Relaxed point defects in MgIn4ON4 (Pmc21)

Each is one defect in a periodic cell, named by the atoms that it adds and removes. Nearby atoms may have rearranged, and its site needn't be the most stable one. Unless it was free, the lattice is the bulk crystal's, which may come from another functional.

Mg in place of one N atom (In64Mg17N63O16, charge -1), loosely relaxed in r2SCAN+rVV10:
160
Lattice="-7.0049 0 5.6076 7.0049 0 5.6076 0 30.1519 0" pbc="T T T"
Mg 0.001 1.703 0.01
In 0 26.396 0.024
In 0.001 7.868 0.351
O 0.001 1.652 2.11
N -1.777 4.545 2.123
N 1.783 4.538 2.122
N -1.857 11.077 2.125
N 1.849 11.071 2.126
N -0.001 14.081 2.115
N -1.755 17.187 2.112
N 1.754 17.187 2.112
N -0.001 20.286 2.112
N -1.751 23.383 2.117
N 1.752 23.383 2.117
N 0 26.491 2.145
O -1.752 29.216 2.11
O 1.753 29.216 2.11
In -1.942 6.621 2.487
In 1.939 6.616 2.484
In -0.006 10.179 2.549
Mg -1.755 0.891 2.849
Mg 1.757 0.891 2.849
In -1.781 13.108 2.804
In 1.778 13.104 2.803
In 0 16.139 2.759
In -1.752 19.232 2.763
In 1.751 19.231 2.763
In 0 22.33 2.762
In -1.751 25.44 2.758
In 1.752 25.44 2.758
Mg -3.503 28.407 2.814
Mg 0.001 28.408 2.815
Mg 3.505 28.407 2.814
In 0.002 3.682 2.898
Mg 0.004 7.865 3.718
N -1.585 6.867 4.812
N 1.587 6.867 4.814
O -5.243 0.906 4.924
O -1.739 0.899 4.906
O 1.742 0.899 4.906
O 5.245 0.906 4.923
N -0.001 9.702 4.863
N -3.482 9.883 4.936
N 3.48 9.883 4.935
N -5.248 13.016 4.898
N 5.246 13.017 4.898
N -3.498 16.114 4.917
N 0 16.108 4.911
N 3.497 16.114 4.916
N -5.254 19.218 4.915
N -1.751 19.22 4.914
N 1.75 19.22 4.914
N 5.253 19.218 4.915
N -3.503 22.321 4.915
N 0 22.323 4.915
N 3.503 22.321 4.915
N -5.253 25.424 4.916
N -1.752 25.422 4.914
N 1.752 25.422 4.914
N 5.254 25.424 4.916
O 0.001 28.449 4.911
O -3.5 28.456 4.912
O 3.501 28.456 4.912
N -3.465 3.654 4.96
N 0.001 3.667 5.027
N 3.469 3.654 4.962
N -1.74 12.974 4.95
N 1.739 12.974 4.95
N -5.222 6.764 5.209
N 5.224 6.765 5.211
Mg -3.476 1.709 5.619
Mg 0.001 1.715 5.624
Mg 3.478 1.709 5.619
In -5.258 4.598 5.579
In 5.261 4.599 5.58
In -1.744 4.779 5.55
In 1.747 4.779 5.55
In -3.371 7.849 5.569
In 3.372 7.85 5.569
In -1.698 10.912 5.566
In 1.697 10.912 5.565
In -5.191 10.998 5.583
In 5.188 10.999 5.582
In -3.5 14.068 5.571
In 0 14.07 5.586
In 3.499 14.068 5.571
In -5.253 17.168 5.569
In -1.747 17.17 5.568
In 1.746 17.171 5.568
In 5.251 17.168 5.569
In -3.502 20.268 5.569
In 0 20.271 5.568
In 3.502 20.268 5.568
In -5.253 23.36 5.576
In -1.752 23.36 5.575
In 1.752 23.359 5.575
In 5.253 23.36 5.576
In -3.501 26.396 5.632
In 0 26.391 5.631
In 3.502 26.395 5.632
Mg -5.248 29.218 5.666
Mg -1.745 29.216 5.661
Mg 1.747 29.216 5.661
Mg 5.25 29.218 5.666
In 0 7.8 6.148
O -3.47 1.618 7.709
O 3.473 1.62 7.709
O 0.001 1.662 7.711
N -1.758 4.782 7.736
N 1.762 4.782 7.736
N -3.361 7.83 7.744
N 3.36 7.833 7.744
N -1.714 10.934 7.736
N 1.711 10.935 7.736
N -3.481 14.107 7.718
N -0.001 14.077 7.73
N 3.478 14.109 7.718
N -1.74 17.192 7.718
N 1.739 17.193 7.718
N -3.502 20.284 7.719
N -0.001 20.291 7.718
N 3.501 20.284 7.719
N -1.753 23.381 7.724
N 1.753 23.381 7.724
O -1.74 29.208 7.72
O 1.742 29.209 7.72
N -3.502 26.49 7.753
N 0.001 26.479 7.752
N 3.503 26.49 7.753
N 0 7.847 8.17
In -3.439 3.651 8.441
In 0.002 3.734 8.366
In 3.445 3.654 8.44
In -3.485 9.899 8.389
In 3.482 9.901 8.39
In -1.752 13.015 8.352
In 1.75 13.015 8.352
In -3.49 16.15 8.373
In 0 16.126 8.38
In 3.489 16.151 8.373
In -1.748 19.234 8.371
In 1.747 19.235 8.371
In -3.503 22.328 8.37
In 0 22.333 8.371
In 3.503 22.328 8.37
In -1.753 25.437 8.367
In 1.754 25.437 8.367
Mg 0.001 28.391 8.423
Mg -1.732 0.875 8.474
Mg 1.735 0.876 8.474
In -0.002 9.97 8.586
In -1.758 6.745 8.662
In 1.758 6.745 8.662
N 0.002 3.618 10.501
N 0 16.111 10.531
N 0 22.323 10.524
O 0.001 28.46 10.519
N -0.001 9.903 10.733
In -0.001 14.06 11.172
In 0 20.268 11.176

Mg in place of one N atom (In64Mg17N63O16, charge +2, atomic moments summing to 0.6 μB), loosely relaxed in r2SCAN+rVV10:
160
Lattice="-7.0049 0 5.6076 7.0049 0 5.6076 0 30.1519 0" pbc="T T T"
Mg 0 1.752 0.105
O 0 28.328 0.083
N -1.751 10.931 2.04
N 1.751 10.932 2.04
N -0.001 14.038 2.045
Mg 0.001 27.946 2.005
N -1.748 4.7 2.089
N 1.748 4.7 2.089
N 0.001 7.821 2.053
N -1.751 17.145 2.062
N 1.749 17.145 2.062
N 0 20.244 2.077
O 0 1.641 2.206
N -1.738 23.391 2.183
N 1.737 23.392 2.183
O -1.554 29.208 2.474
O 1.556 29.208 2.473
In -1.751 6.806 2.717
In 1.752 6.806 2.717
In 0 9.891 2.697
In -1.752 12.986 2.695
In 1.751 12.986 2.695
In -0.001 16.08 2.709
In -1.748 19.173 2.735
In 1.747 19.173 2.735
Mg -1.843 1.044 2.828
Mg 1.843 1.043 2.829
In 0 22.249 2.774
In -1.575 25.431 2.826
In 1.574 25.431 2.827
In 0 3.78 2.857
Mg -3.434 28.385 3.063
Mg 3.434 28.385 3.063
Mg -0.002 29.735 4.009
N -3.504 9.864 4.847
N 0 9.867 4.847
N 3.504 9.864 4.847
N -5.255 12.972 4.846
N -1.752 12.973 4.846
N 1.751 12.973 4.846
N 5.253 12.971 4.846
O -1.592 0.759 4.901
O 1.593 0.759 4.901
N -3.481 3.617 4.93
N 3.481 3.617 4.93
N -5.25 6.743 4.88
N 5.251 6.743 4.88
N -1.751 6.764 4.865
N 1.752 6.764 4.865
N -3.504 16.08 4.859
N -0.001 16.08 4.86
N 3.502 16.08 4.859
N -5.252 19.184 4.882
N -1.748 19.187 4.886
N 1.747 19.187 4.886
N 5.251 19.184 4.881
N -3.521 22.289 4.924
N 0 22.285 4.92
N 3.52 22.289 4.924
N -5.187 25.358 4.942
N 5.186 25.358 4.942
N 0.001 3.642 4.972
N -1.732 25.439 5.017
N 1.732 25.439 5.017
O -5.242 0.89 5.085
O 5.242 0.889 5.085
O -3.545 28.466 5.111
O 3.545 28.466 5.111
In -5.25 4.706 5.54
In -1.75 4.743 5.543
In 1.751 4.743 5.543
In 5.251 4.706 5.54
In -3.502 7.835 5.509
In 0.001 7.838 5.508
In 3.503 7.835 5.509
In -5.255 10.931 5.496
In -1.752 10.933 5.496
In 1.752 10.933 5.496
In 5.255 10.931 5.496
In -3.504 14.029 5.502
In -0.001 14.029 5.502
In 3.502 14.029 5.502
In -5.255 17.123 5.519
In -1.752 17.123 5.519
In 1.75 17.123 5.519
In 5.253 17.123 5.519
In -3.503 20.212 5.55
In 3.502 20.212 5.549
In -0.001 20.215 5.564
In -5.26 23.294 5.638
In -1.759 23.295 5.556
In 1.758 23.295 5.556
In 5.259 23.294 5.637
Mg -3.471 1.756 5.664
Mg 3.471 1.756 5.664
In -3.515 26.354 5.729
In 3.515 26.354 5.73
O 0 28.543 5.663
Mg 0 1.808 5.776
Mg -5.227 29.247 5.843
Mg 5.227 29.247 5.843
In 0 26.289 5.879
Mg -1.93 29.232 5.962
Mg 1.929 29.232 5.962
N -1.752 10.934 7.648
N 1.752 10.934 7.648
O -3.429 1.663 7.723
O 3.429 1.663 7.723
N -1.738 4.726 7.697
N 1.739 4.726 7.697
N -3.5 7.823 7.662
N 0 7.83 7.661
N 3.501 7.822 7.662
N -3.503 14.042 7.653
N -0.001 14.044 7.654
N 3.502 14.041 7.653
N -1.753 17.154 7.669
N 1.751 17.154 7.669
N -3.514 20.257 7.7
N -0.001 20.27 7.714
N 3.513 20.257 7.7
N -1.767 23.34 7.704
N 1.766 23.34 7.704
O 0 1.63 7.812
N -3.649 26.523 7.849
N 3.649 26.523 7.85
Mg 0 28.481 7.921
O -1.856 29.239 7.949
O 1.856 29.239 7.949
N 0 26.444 8.104
In -1.747 6.817 8.339
In 1.747 6.817 8.339
In -3.503 9.893 8.304
In 0 9.898 8.305
In 3.503 9.893 8.304
In -1.752 12.989 8.302
In 1.75 12.989 8.303
In -3.502 16.085 8.316
In -0.001 16.089 8.315
In 3.5 16.084 8.316
In -1.755 19.186 8.34
In 1.753 19.186 8.34
In -3.485 3.804 8.423
In 0 3.779 8.447
In 3.486 3.804 8.423
In -3.508 22.273 8.383
In 0 22.303 8.377
In 3.508 22.273 8.383
In -1.944 25.325 8.381
In 1.944 25.325 8.381
Mg -1.741 0.941 8.637
Mg 1.741 0.941 8.636
N 0 9.857 10.455
N -0.001 16.08 10.466
N 0 22.303 10.532
In 0 26.36 10.453
N 0 3.619 10.559
In 0 7.825 11.118
In -0.001 14.03 11.109
In -0.001 20.215 11.141

Mg in place of one In atom (In63Mg17N64O16, charge -1), loosely relaxed in r2SCAN+rVV10:
160
Lattice="-7.0049 0 5.6076 7.0049 0 5.6076 0 30.1519 0" pbc="T T T"
Mg 0 1.7 0.045
N 0.001 26.507 2.042
O 0 1.697 2.149
N 0 7.838 2.147
N -1.751 10.95 2.141
N 1.751 10.95 2.141
N 0 14.06 2.14
N -1.752 17.168 2.135
N 1.752 17.168 2.135
N 0 20.27 2.126
N -1.751 23.372 2.111
N 1.752 23.373 2.112
O -1.757 29.24 2.12
O 1.758 29.24 2.12
N -1.752 4.73 2.151
N 1.752 4.73 2.151
In -1.714 25.476 2.694
In 1.717 25.476 2.694
In -1.751 6.784 2.805
In 1.752 6.784 2.805
In 0 9.891 2.793
In -1.751 13.005 2.789
In 1.751 13.004 2.789
In 0 16.121 2.787
In -1.753 19.235 2.779
In 1.754 19.235 2.778
In 0.001 22.344 2.76
Mg -3.502 28.395 2.813
Mg 0 28.378 2.79
Mg 3.503 28.395 2.813
Mg -1.751 0.889 2.892
Mg 1.752 0.889 2.892
In -3.503 3.731 2.862
In 0 3.733 2.861
In 3.503 3.731 2.862
O -5.259 0.897 4.95
O 5.259 0.897 4.95
N -3.502 9.878 4.947
N 0 9.876 4.947
N 3.502 9.878 4.947
N -5.254 12.988 4.944
N -1.75 12.988 4.944
N 1.751 12.988 4.944
N 5.254 12.988 4.944
N -3.502 16.097 4.941
N 0 16.1 4.942
N 3.503 16.097 4.941
N -5.253 19.207 4.932
N -1.755 19.211 4.933
N 1.755 19.211 4.933
N 5.253 19.207 4.933
N -3.515 22.326 4.921
N 0.001 22.318 4.918
N 3.516 22.326 4.921
N -1.757 25.424 4.87
N 1.758 25.425 4.87
N -5.32 25.459 4.939
N 5.321 25.46 4.938
O -3.498 28.458 4.909
O 0 28.462 4.902
O 3.499 28.458 4.91
O -1.751 0.909 4.951
O 1.752 0.909 4.951
N -3.504 3.641 4.988
N 0 3.647 4.987
N 3.504 3.641 4.989
N -5.254 6.767 4.957
N -1.752 6.767 4.957
N 1.752 6.767 4.957
N 5.254 6.768 4.957
In -5.253 4.693 5.599
In -1.753 4.691 5.598
In 1.753 4.691 5.598
In 5.254 4.693 5.598
In -3.503 7.823 5.598
In 0 7.821 5.598
In 3.503 7.823 5.598
In -5.254 10.94 5.593
In -1.751 10.94 5.593
In 1.751 10.94 5.593
In 5.254 10.94 5.593
In -3.502 14.056 5.593
In 0 14.058 5.593
In 3.502 14.056 5.593
In -5.253 17.172 5.588
In -1.752 17.174 5.588
In 1.753 17.174 5.588
In 5.253 17.172 5.588
In -3.507 20.293 5.58
In 0 20.284 5.577
In 3.507 20.293 5.58
In -5.272 23.419 5.565
In -1.756 23.388 5.565
In 1.757 23.388 5.564
In 5.274 23.42 5.564
In -3.527 26.375 5.606
In 0.001 26.386 5.6
In 3.529 26.375 5.608
Mg -3.508 1.696 5.652
Mg 0.001 1.706 5.651
Mg 3.509 1.696 5.652
Mg -5.279 29.172 5.662
Mg -1.75 29.201 5.674
Mg 1.751 29.201 5.674
Mg 5.28 29.172 5.662
N -1.751 10.95 7.748
N 1.751 10.95 7.748
N -3.502 14.059 7.748
N 0 14.06 7.748
N 3.503 14.059 7.748
N -1.752 17.168 7.742
N 1.752 17.168 7.742
N -3.501 20.278 7.733
N 0 20.272 7.73
N 3.501 20.278 7.734
N -1.748 23.385 7.716
N 1.749 23.384 7.716
N -3.487 26.484 7.732
N 0.001 26.489 7.709
N 3.488 26.484 7.734
O -1.746 29.235 7.735
O 1.748 29.235 7.734
O -3.5 1.696 7.757
O 0.001 1.699 7.754
O 3.501 1.696 7.757
N -1.751 4.731 7.758
N 1.752 4.731 7.758
N -3.503 7.839 7.754
N 0 7.839 7.754
N 3.503 7.839 7.754
In -1.752 6.784 8.412
In 1.752 6.784 8.412
In -3.502 9.892 8.4
In 0 9.891 8.4
In 3.503 9.891 8.4
In -1.751 13.004 8.397
In 1.751 13.004 8.397
In -3.502 16.119 8.394
In 0 16.121 8.394
In 3.502 16.119 8.394
In -1.752 19.234 8.386
In 1.752 19.234 8.386
In 0.001 22.343 8.369
In -3.501 22.352 8.372
In 3.502 22.353 8.372
In -1.738 25.46 8.402
In 1.739 25.459 8.402
Mg -1.748 0.889 8.502
Mg 1.749 0.89 8.501
In 0 3.734 8.469
Mg 0.001 28.378 8.459
N 0 16.098 10.549
N 0.001 22.311 10.521
O 0.001 28.39 10.533
N 0 3.644 10.596
N 0 9.877 10.554
In 0 7.823 11.206
In 0 14.057 11.201
In 0 20.286 11.187
Mg 0.001 26.455 11.203

In in place of one O atom (In65Mg16N64O15, charge +1), loosely relaxed in r2SCAN+rVV10:
160
Lattice="-7.0049 0 5.6076 7.0049 0 5.6076 0 30.1519 0" pbc="T T T"
In 0.04 26.497 0.038
In 1.751 28.339 1.805
O 0.042 1.678 2.126
N -1.75 4.744 2.089
N 1.751 4.757 2.087
N 0.001 7.85 2.09
N 1.752 10.948 2.1
N -1.752 10.95 2.101
N 0.001 14.049 2.113
N -1.75 17.149 2.124
N 1.752 17.15 2.124
N 0.001 20.251 2.145
N -1.728 23.365 2.175
N 1.751 23.351 2.171
O -1.749 29.289 2.161
N 0.03 26.6 2.263
In -3.498 3.799 2.831
In 0.007 3.78 2.795
In -1.747 6.813 2.75
In 1.751 6.818 2.756
In 0 9.9 2.751
In -1.752 12.994 2.762
In 1.752 12.991 2.763
In 0.001 16.088 2.773
In -1.751 19.181 2.789
In 1.752 19.182 2.79
In -3.494 22.287 2.809
In 0.005 22.273 2.824
In 3.498 22.273 2.824
In -1.748 25.385 2.84
In 1.751 25.364 2.836
Mg -1.745 0.984 2.895
Mg 1.751 0.978 3.009
Mg -0.567 28.269 3.327
Mg 4.069 28.269 3.327
O -3.296 28.455 4.664
O -5.254 0.934 4.799
Mg -5.255 29.138 4.773
O -1.759 0.933 4.946
O 5.26 0.933 4.946
N -3.506 3.662 4.95
N 0.002 3.664 4.915
N 3.5 3.664 4.915
N -5.253 6.791 4.891
N -1.752 6.78 4.899
N 1.751 6.783 4.905
N 5.254 6.78 4.899
N -3.501 9.886 4.902
N 0 9.884 4.901
N 3.503 9.884 4.901
N -5.253 12.984 4.913
N -1.75 12.987 4.913
N 1.752 12.984 4.913
N 5.253 12.987 4.913
N -3.503 16.086 4.923
N 0.003 16.088 4.924
N 3.5 16.088 4.924
N -5.253 19.189 4.939
N -1.75 19.184 4.94
N 1.752 19.199 4.942
N 5.253 19.184 4.94
O 1.751 0.92 5.042
N -3.501 22.282 4.96
N -0.015 22.303 4.975
N 3.518 22.303 4.975
N -5.254 25.375 5.025
N -1.791 25.428 5.003
N 1.751 25.374 4.976
N 5.293 25.428 5.003
O -0.079 28.425 5.242
O 3.581 28.425 5.242
In -5.254 4.744 5.541
In -1.746 4.725 5.54
In 1.751 4.724 5.536
In 5.248 4.725 5.54
In -3.502 7.84 5.545
In -0.002 7.839 5.546
In 3.505 7.839 5.547
Mg -6.959 1.743 5.617
Mg -3.549 1.743 5.617
Mg -0.029 1.775 5.643
Mg 3.53 1.776 5.643
In -5.253 10.936 5.557
In -1.75 10.939 5.557
In 1.752 10.936 5.557
In 5.253 10.939 5.557
In -3.503 14.034 5.569
In 0.002 14.035 5.569
In 3.501 14.035 5.569
In -5.253 17.131 5.58
In -1.75 17.126 5.581
In 1.752 17.137 5.582
In 5.254 17.127 5.581
In -3.5 20.221 5.601
In -0.006 20.228 5.603
In 3.509 20.228 5.602
In -5.253 23.307 5.623
In -1.776 23.334 5.63
In 1.751 23.296 5.645
In 5.278 23.334 5.63
In -3.543 26.496 5.645
In -0.001 26.286 5.746
In 3.503 26.286 5.747
Mg 1.751 29.23 5.723
Mg -1.847 29.311 5.778
Mg 5.348 29.311 5.778
O -3.546 1.678 7.734
O -0.031 1.728 7.706
O 3.532 1.728 7.706
N -1.753 4.744 7.697
N 1.751 4.74 7.697
N -3.503 7.85 7.698
N -0.004 7.846 7.698
N 3.506 7.846 7.698
N -1.75 10.95 7.708
N 1.752 10.947 7.708
N -3.502 14.049 7.721
N 0.002 14.05 7.72
N 3.501 14.05 7.72
N -1.751 17.149 7.732
N 1.752 17.159 7.733
N -3.503 20.251 7.753
N -0.006 20.257 7.752
N 3.509 20.257 7.752
N 1.751 23.346 7.789
N -1.774 23.365 7.782
N -0.002 26.426 7.839
N 3.504 26.426 7.839
O -1.755 29.289 7.769
N -3.534 26.6 7.87
O 1.751 29.249 7.881
Mg -0.04 28.4 8.244
Mg 3.541 28.4 8.245
In 1.751 6.815 8.35
Mg 1.751 1.05 8.37
In -3.51 3.78 8.402
In -0.005 3.799 8.438
In -1.755 6.813 8.358
In -3.501 9.9 8.358
In 0 9.898 8.359
In 3.503 9.898 8.359
In -1.75 12.994 8.37
In 1.752 12.991 8.37
In -3.503 16.088 8.38
In 0.003 16.09 8.38
In 3.501 16.09 8.379
In -1.751 19.181 8.397
In 1.751 19.194 8.395
In -0.008 22.288 8.417
In -1.754 25.385 8.448
Mg -1.758 0.984 8.503
In 1.751 25.378 8.482
O -0.208 28.455 10.271
N -0.001 9.886 10.509
N 0.001 16.086 10.531
N 0.004 3.662 10.557
N -0.002 22.282 10.568
In -0.001 7.84 11.153
In 0.001 14.034 11.177
In -0.002 20.221 11.208

In in place of one O atom (In65Mg16N64O15, charge +3), loosely relaxed in r2SCAN+rVV10:
160
Lattice="-7.0049 0 5.6076 7.0049 0 5.6076 0 30.1519 0" pbc="T T T"
Mg 0.027 1.809 0.058
In -0.034 26.379 0.075
N -1.761 4.771 2.05
N 0.005 7.862 2.041
N 1.753 10.964 2.05
O 0.023 1.68 2.148
N 1.754 4.758 2.056
N -1.751 10.96 2.051
N -0.001 14.059 2.067
N -1.752 17.16 2.088
N 1.751 17.154 2.087
N 0.001 20.252 2.122
In 1.727 28.24 2.079
N 1.747 23.349 2.191
N -1.725 23.36 2.178
N 0.078 26.636 2.275
O -1.815 29.276 2.286
In 1.753 6.848 2.714
In -1.751 6.857 2.706
In 0.003 9.919 2.702
In -1.752 13 2.716
In 1.752 13.002 2.717
In -0.001 16.084 2.735
In -3.493 3.842 2.814
In -0.013 3.854 2.775
In -1.753 19.169 2.766
In 1.75 19.162 2.765
In 0.005 22.236 2.83
In 3.492 22.238 2.828
In -3.504 22.269 2.816
In -1.74 25.332 2.868
In 1.749 25.307 2.916
Mg -1.749 1.021 2.958
Mg 1.753 1.245 3.052
Mg -0.74 28.157 3.42
Mg 4.202 28.183 3.403
N -5.252 6.8 4.847
Mg -5.245 29.284 4.841
O -5.249 1.017 4.878
N -3.491 3.685 4.928
N 0.009 3.653 4.885
N 3.501 3.651 4.886
N -1.745 6.799 4.851
N 1.753 6.784 4.86
N 5.251 6.798 4.852
N -3.5 9.9 4.854
N 0.003 9.899 4.851
N 3.502 9.899 4.85
N -5.253 13.002 4.865
N -1.751 13.001 4.865
N 1.752 13.003 4.865
N 5.254 13.001 4.865
N -3.503 16.102 4.883
N -0.001 16.103 4.884
N 3.502 16.103 4.884
N -5.255 19.208 4.915
N -1.753 19.204 4.914
N 1.749 19.205 4.915
N 5.253 19.204 4.914
O -3.433 28.434 4.918
O -1.772 0.906 5.005
O 1.753 0.892 5.025
O 5.281 0.904 5.005
N -3.504 22.317 4.963
N -0.002 22.306 4.976
N 3.499 22.304 4.975
N -1.711 25.437 5.021
N 1.75 25.397 5.045
N 5.211 25.431 5.023
N -5.253 25.427 5.092
O -0.066 28.427 5.25
O 3.568 28.429 5.252
In 1.755 4.744 5.507
In -5.251 4.771 5.509
In -1.732 4.766 5.505
In 5.241 4.765 5.505
In -3.501 7.861 5.498
In 0.005 7.864 5.5
In 3.501 7.864 5.5
In -5.253 10.953 5.509
In -1.748 10.951 5.509
In 1.753 10.954 5.509
In 5.253 10.951 5.509
In -3.502 14.039 5.526
In 0 14.04 5.527
In 3.503 14.04 5.526
In -5.254 17.126 5.547
In -1.753 17.123 5.548
In 1.751 17.124 5.549
In 5.255 17.123 5.548
In -3.502 20.213 5.582
In -0.003 20.203 5.591
In 3.502 20.202 5.591
In -1.754 23.296 5.639
In 5.251 23.293 5.637
Mg -3.521 1.811 5.666
Mg -0.038 1.798 5.668
Mg 3.546 1.795 5.669
In -5.255 23.296 5.652
In 1.749 23.28 5.671
In -3.47 26.385 5.685
Mg 1.747 29.274 5.826
In 0.029 26.309 5.856
In 3.473 26.31 5.851
Mg -1.84 29.335 5.905
Mg 5.349 29.331 5.902
N -3.503 7.862 7.649
N 0.005 7.864 7.649
N 3.501 7.864 7.649
O -0.026 1.727 7.721
O 3.534 1.724 7.723
N 1.755 4.745 7.663
N -1.735 4.772 7.657
N -1.748 10.96 7.658
N 1.753 10.963 7.658
N -3.501 14.059 7.674
N 0.001 14.062 7.675
N 3.503 14.062 7.675
N -1.751 17.16 7.696
N 1.751 17.169 7.697
N -3.506 20.253 7.73
N -0.006 20.271 7.738
N 3.505 20.269 7.738
O -3.519 1.681 7.757
N -1.783 23.365 7.787
N 1.749 23.377 7.815
N -3.592 26.642 7.882
O -1.686 29.28 7.897
N -0.025 26.465 7.958
N 3.525 26.464 7.954
O 1.749 29.29 8.024
In 1.754 6.84 8.309
In -1.748 6.858 8.314
In -3.502 9.919 8.309
In 0.004 9.919 8.313
In 3.502 9.919 8.314
In -1.75 13 8.324
In 1.752 13.002 8.324
In -3.501 16.084 8.343
In 0.001 16.088 8.342
In 3.501 16.088 8.342
Mg 1.753 1.146 8.435
In -0.002 3.843 8.422
In -3.484 3.854 8.383
In -1.752 19.17 8.374
In 1.749 19.181 8.375
In -0.005 22.272 8.422
Mg 0.012 28.428 8.42
Mg 3.486 28.429 8.404
In -1.771 25.34 8.477
In 1.75 25.373 8.543
Mg -1.746 1.027 8.566
N -0.005 3.683 10.535
N 0 9.899 10.462
N 0.001 16.103 10.491
O -0.049 28.433 10.541
N -0.002 22.317 10.57
In 0.002 7.861 11.106
In 0 14.039 11.134
In -0.002 20.213 11.19

In in place of one O atom (In65Mg16N64O15, charge +2, atomic moments summing to 0.5 μB), relaxed in r2SCAN+rVV10:
160
Lattice="-7.0049 0 5.6076 7.0049 0 5.6076 0 30.1519 0" pbc="T T T"
Mg 0.04 1.775 0.045
In -0.018 26.437 0.075
In 1.74 28.329 1.961
N -1.755 4.757 2.07
N 1.753 4.761 2.071
N 0.003 7.857 2.051
N -1.751 10.959 2.052
N 1.752 10.959 2.052
N 0 14.06 2.067
N -1.752 17.164 2.093
N 1.751 17.161 2.093
N 0.001 20.263 2.135
O 0.035 1.682 2.153
N -1.726 23.371 2.191
N 1.75 23.369 2.199
N 0.053 26.633 2.278
O -1.778 29.288 2.252
In -1.748 6.836 2.718
In 1.753 6.836 2.725
In 0.001 9.913 2.705
In -1.752 13.002 2.715
In 1.751 13.001 2.715
In -0.001 16.092 2.736
In -3.497 3.823 2.827
In -0.001 3.818 2.788
In -1.751 19.183 2.774
In 1.75 19.18 2.774
In -3.499 22.288 2.823
In 0.007 22.265 2.837
In 3.494 22.266 2.836
Mg -1.748 1.008 2.948
In -1.734 25.369 2.87
In 1.75 25.359 2.893
Mg 1.752 1.106 3.051
Mg -0.633 28.235 3.404
Mg 4.113 28.249 3.395
O -3.351 28.435 4.806
O -5.251 0.969 4.854
N -3.499 3.674 4.943
N 0.005 3.659 4.904
N 3.502 3.658 4.904
N -5.252 6.797 4.858
N -1.748 6.79 4.865
N 1.753 6.785 4.873
N 5.253 6.789 4.865
N -3.5 9.894 4.856
N 0.002 9.894 4.855
N 3.503 9.894 4.855
N -5.254 12.997 4.865
N -1.751 12.999 4.865
N 1.751 12.998 4.865
N 5.253 12.999 4.865
N -3.504 16.102 4.886
N 0 16.103 4.886
N 3.501 16.103 4.886
N -5.255 19.208 4.924
N -1.754 19.205 4.924
N 1.75 19.209 4.925
N 5.254 19.205 4.924
Mg -5.249 29.199 4.857
O -1.765 0.922 4.998
O 5.271 0.921 4.997
N -3.507 22.313 4.973
N -0.006 22.31 4.986
N 3.506 22.309 4.985
N -1.736 25.429 5.027
N 1.751 25.395 5.027
N 5.239 25.425 5.029
O 1.752 0.911 5.06
N -5.253 25.426 5.085
O -0.08 28.43 5.289
O 3.581 28.432 5.288
In -1.738 4.746 5.522
In 1.754 4.736 5.52
In 5.245 4.746 5.522
In -5.251 4.761 5.525
In -3.501 7.854 5.507
In 0.002 7.855 5.508
In 3.504 7.854 5.508
In -5.253 10.948 5.509
In -1.749 10.949 5.509
In 1.752 10.949 5.509
In 5.253 10.95 5.509
In -3.503 14.043 5.524
In 0 14.044 5.524
In 3.502 14.044 5.524
In -5.254 17.136 5.55
In -1.753 17.133 5.551
In 1.75 17.136 5.551
In 5.254 17.133 5.551
In -3.504 20.228 5.593
In -0.005 20.222 5.6
In 3.504 20.222 5.6
In -1.762 23.319 5.648
In 5.262 23.317 5.648
Mg -3.539 1.777 5.653
Mg -0.032 1.79 5.675
Mg 3.537 1.788 5.675
In -5.254 23.32 5.657
In 1.75 23.298 5.67
In -3.485 26.439 5.686
In 0.018 26.303 5.831
In 3.485 26.304 5.827
Mg 1.749 29.25 5.792
Mg -1.844 29.326 5.872
Mg 5.35 29.324 5.868
O -0.026 1.73 7.731
O 3.532 1.729 7.731
N 1.754 4.746 7.679
N -1.743 4.757 7.677
N -3.503 7.857 7.659
N 0.001 7.857 7.659
N 3.505 7.857 7.659
N -1.749 10.959 7.66
N 1.752 10.958 7.66
N -3.502 14.06 7.674
N 0.001 14.062 7.675
N 3.502 14.062 7.675
N -1.752 17.164 7.701
N 1.75 17.171 7.702
N -3.506 20.263 7.743
N -0.006 20.274 7.748
N 3.506 20.273 7.748
O -3.534 1.682 7.761
N -1.779 23.374 7.798
N 1.75 23.371 7.815
N -0.014 26.444 7.925
N 3.516 26.445 7.922
N -3.558 26.633 7.887
O -1.725 29.289 7.863
O 1.75 29.263 7.98
In -1.752 6.836 8.325
In 1.753 6.831 8.318
In -3.501 9.913 8.312
In 0.001 9.911 8.315
In 3.503 9.911 8.314
In -1.75 13.002 8.323
In 1.751 13.001 8.323
In -3.503 16.092 8.343
In 0.001 16.095 8.343
In 3.5 16.095 8.343
Mg 1.752 1.086 8.424
In -3.498 3.819 8.397
In -0.001 3.824 8.434
In -1.753 19.184 8.382
In 1.75 19.194 8.382
In -0.007 22.289 8.43
Mg -0.019 28.415 8.361
Mg 3.518 28.416 8.353
In -1.772 25.373 8.48
In 1.752 25.382 8.536
Mg -1.75 1.01 8.556
O -0.141 28.436 10.42
N 0 9.894 10.464
N 0 16.102 10.493
N 0.001 3.673 10.551
N 0.003 22.313 10.58
In 0.001 7.853 11.115
In 0 14.043 11.131
In -0.001 20.228 11.2
